Relaxed point defects in Nb5Si3 (P63/mcm)

Each is one defect in a periodic cell, named by the atoms that it adds and removes. Nearby atoms may have rearranged, and its site needn't be the most stable one. Unless it was free, the lattice is the bulk crystal's, which may come from another functional.

One interstitial S atom (Nb40SSi24), relaxed in r2SCAN with the lattice free:
65
Lattice="-7.5538 0 -5.2442 7.5929 0 -5.3002 0 -13.1209 0" pbc="T T T"
Nb -0.931 -11.422 -9.3
Si 1.552 -10.481 -9.315
Si 1.552 -2.624 -9.315
Nb -0.931 -1.682 -9.3
Si 0.848 -6.552 -9.18
S 0.036 -13.113 -7.917
Nb -3.722 -10.932 -7.902
Nb 3.794 -10.932 -7.932
Nb 0.036 -8.765 -7.917
Nb 0.036 -4.34 -7.917
Nb -3.722 -2.173 -7.902
Nb 3.794 -2.173 -7.932
Si -0.776 -6.552 -6.654
Si -4.603 -13.113 -6.607
Si -5.246 -9.141 -6.577
Si 2.343 -9.095 -6.591
Nb -2.815 -8.178 -6.612
Nb 4.772 -8.184 -6.641
Nb -2.815 -4.926 -6.612
Nb 4.772 -4.921 -6.641
Si -5.246 -3.964 -6.577
Si 2.343 -4.009 -6.591
Nb -1.914 -13.113 -6.523
Si 3.074 -13.113 -6.523
Nb 1.003 -11.422 -6.534
Si -1.48 -10.481 -6.519
Nb -5.639 -6.552 -6.497
Nb 1.914 -6.552 -6.539
Si -1.48 -2.624 -6.519
Nb 1.003 -1.682 -6.534
Nb -3.76 -10.936 -5.267
Nb 3.813 -10.884 -5.295
Nb 0.036 -8.709 -5.275
Nb 0.036 -4.396 -5.275
Nb -3.76 -2.169 -5.267
Nb 3.813 -2.22 -5.295
Si 4.552 -13.113 -4.066
Nb 5.712 -6.552 -4.05
Nb -5.607 -13.113 -4.01
Nb 1.893 -13.113 -3.974
Nb -0.902 -11.466 -3.955
Si -2.275 -9.141 -3.957
Si 5.283 -9.095 -3.998
Nb -1.882 -6.552 -4.037
Si -2.275 -3.964 -3.957
Si 5.283 -4.009 -3.998
Nb -0.902 -1.639 -3.955
Si -2.918 -13.113 -3.926
Si 1.527 -10.515 -3.941
Nb -4.706 -8.178 -3.922
Nb 2.853 -8.184 -3.948
Si 0.828 -6.552 -3.91
Nb -4.706 -4.926 -3.922
Nb 2.853 -4.921 -3.948
Si 1.527 -2.59 -3.941
Nb 0.017 -8.741 -2.645
Nb 0.017 -4.364 -2.645
Si -0.795 -6.552 -1.379
Nb -1.86 -13.113 -1.316
Nb 0.935 -11.466 -1.334
Si -1.494 -10.515 -1.349
Si -1.494 -2.59 -1.349
Nb 0.935 -1.639 -1.334
Nb -0.003 -8.709 -0.015
Nb -0.003 -4.396 -0.015
